Relaxed structures: Fm-3m Xe(100) on P212121 BeO2H2(011)

2 cells of Xe(100) on 1 of BeO2H2(011), with [011] along [100]; the film is strained by +2.4% and −3.9% in the plane and +1.3% along its normal. The learned potential PET-MAD placed the film on the substrate, for up to three pairs of terminations. DFT then relaxed up to 6 Å on each side of the interface, with the rest of the substrate held and the rest of the film rigid, and the same atoms of each slab alone.

The interface (Be16H32O32Xe12), relaxed in r2SCAN+rVV10:
92
Lattice="4.4319 0 0 0 8.3211 0 0 0 48" pbc="T T F"
H 3.747 5.88 7.25
O 2.927 5.411 7.426
H 0.999 7.429 7.382
H 3.306 4.267 7.938
O 0.931 7.043 8.253
H 2.766 0.782 8.53
O 3.722 0.74 8.625
O 3.529 3.417 8.629
Be 2.112 5.992 8.673
Be 4.33 2.154 8.788
H 0.546 4.508 9.157
Be 4.325 7.706 9.315
O 1.295 2.133 9.451
O 1.429 4.758 9.488
Be 2.316 3.397 9.689
O 3.093 6.764 9.744
H 1.316 1.375 10.066
H 1.647 7.646 10.549
H 3.286 6.354 10.604
O 0.768 8.053 10.669
O 2.923 3.205 11.191
H 1.017 4.873 11.22
H 3.813 3.582 11.324
H 3.408 1.525 11.753
O 0.821 4.476 12.09
Be 0.158 7.928 12.178
O 3.692 6.566 12.424
O 3.611 0.88 12.461
Be 2.058 3.521 12.553
H 2.8 6.855 12.71
H 0.584 1.908 12.988
Be 4.274 5.242 13.145
O 1.395 7.883 13.238
O 1.476 2.197 13.274
Be 2.374 0.835 13.52
O 3.037 4.287 13.608
H 1.192 7.238 13.946
H 1.632 5.181 14.341
H 3.24 3.895 14.482
O 0.74 5.558 14.492
O 2.955 0.701 15.023
H 1.024 2.364 15.033
H 3.848 1.079 15.174
H 3.408 7.343 15.569
O 0.821 1.972 15.906
Be 0.158 5.424 15.995
O 3.692 4.063 16.241
O 3.611 6.697 16.277
Be 2.058 1.018 16.37
H 2.8 4.351 16.527
H 0.584 7.725 16.804
Be 4.274 2.738 16.962
O 1.395 5.379 17.054
O 1.476 8.014 17.091
Be 2.374 6.652 17.337
O 3.037 1.784 17.425
H 1.194 4.73 17.757
H 1.612 2.678 18.16
H 3.227 1.41 18.308
O 0.723 3.055 18.313
O 2.974 6.528 18.851
H 1.045 8.182 18.892
H 3.859 6.922 18.976
H 3.601 4.883 19.478
O 0.845 7.781 19.759
Be 0.198 2.873 19.858
O 3.675 1.54 20.045
O 3.63 4.17 20.145
Be 2.094 6.851 20.196
H 2.793 1.863 20.363
Be 4.298 0.273 20.788
Be 2.2 4.092 20.758
O 1.434 2.814 20.856
H 0.592 5.358 20.947
O 1.55 5.5 20.919
O 3.092 7.602 21.278
H 1.115 1.745 21.67
H 3.297 7.061 22.047
H 1.632 0.272 22.064
O 0.803 0.784 22.055
Xe 3.625 3.09 24.319
Xe 3.882 7.225 24.879
Xe 1.65 1.017 27.871
Xe 1.633 5.131 27.891
Xe 3.866 3.073 31.006
Xe 3.866 7.234 31.006
Xe 1.65 0.993 34.108
Xe 1.65 5.154 34.108
Xe 3.854 3.063 37.297
Xe 3.854 7.224 37.297
Xe 1.627 1.002 40.486
Xe 1.627 5.162 40.486

The strained slab of Fm-3m Xe(100) alone (Xe12), relaxed in r2SCAN+rVV10:
12
Lattice="4.4319 0 0 0 8.3211 0 0 0 30.24" pbc="T T F"
Xe 3.869 3.064 7.19
Xe 3.869 7.226 7.19
Xe 1.661 0.985 10.395
Xe 1.662 5.145 10.395
Xe 3.891 3.067 13.57
Xe 3.891 7.228 13.57
Xe 1.675 0.987 16.672
Xe 1.675 5.148 16.672
Xe 3.879 3.058 19.861
Xe 3.879 7.218 19.861
Xe 1.652 0.996 23.05
Xe 1.652 5.156 23.05
